Sc2AuAl3 (R-3m)

This crystal was built from Sc2ZnAl3 (R-3m; itself a constructed crystal) by replacing Zn by Au.

Structure relaxed by r2SCAN in our DFT code. Relaxed separately: PBEsol (our DFT code).

Computing times, on virtual CPUs of a shared AMD EPYC server
Method | k-points | One run
r2SCAN (our DFT code) | 9×9×9 | 52 s on 1 CPU
PBEsol (our DFT code) | 9×9×9 | 35 s on 1 CPU
rSCAN (GPAW) | 9×9×9 | not given
HSE06 (our DFT code) | 7×7×7 | 40 s on 4 CPUs
HSE03+SOC (our DFT code) | 7×7×7 | 1.7 min on 12 CPUs
One run is the wall time to compute the 6-atom cell from scratch, at fixed geometry with those k-points, plus any analysis of its bands, orbitals and charges, which differs between methods.

The plasma energy is the unscreened one, from the bands' slopes on the Fermi surface, which was sampled on a fine grid of its own, and not on the k-mesh. It is not the plasmon's energy, which is shifted by transitions between bands. Among metals that have been measured, Drude fits to optical data mostly come within 10% of such values for simple and noble metals. They are up to about 40% lower for transition metals and their compounds, and lower still for strongly correlated ones. The mean over directions is a root mean square. Spin-orbit coupling can matter with Au: in tests on metals with 5d elements, it lowered the plasma energy by 5% typically and 17% at most. The resistivity is only the part that phonons cause in a perfect, ordered crystal, by the Boltzmann equation with harmonic phonons and no thermal expansion. ABINIT's is scaled to our DFT code's PBEsol plasma energy. In tests, half of 74 compounds measured 1.1 to 2 times r2SCAN's value, or 1.2 to 2.1 times PBEsol's, in part from their defects. A quarter measured more, carbides often several times as much, and a few about a third less than was computed. Spin-orbit coupling is left out, and can matter with Au: in tests with Ta, W, Re, Ir and Pt, leaving it out put the resistivity 4 to 36% low. The mean over directions is the inverse of the mean conductivity, and is near a polycrystal's value.

The crystal is trigonal, R-3m (No. 166, hexagonal axes), with a = 5.362 Å, c = 12.923 Å. Its sites are Al 9d (0, 1/2, 1/2); Sc 6c (0, 0, 0.3759); Au 3a (0, 0, 0).

At 0 K, r2SCAN finds no imaginary vibration in a supercell of 48 atoms.

Method | Formation energy (eV/atom) | Volume per atom (Å³) | Resistivity from phonons at 300 K (mean over directions), in μΩ cm | Drude plasma energy (mean over directions), in eV
r2SCAN | −0.672 | 17.88 | 19.1 | 4.82
PBEsol | −0.635 | 17.64 | 20.6 | 4.62

It has no band gap in r2SCAN, and the states at the Fermi level are mainly Sc d and Al p. It has none in HSE06 or HSE03+SOC either.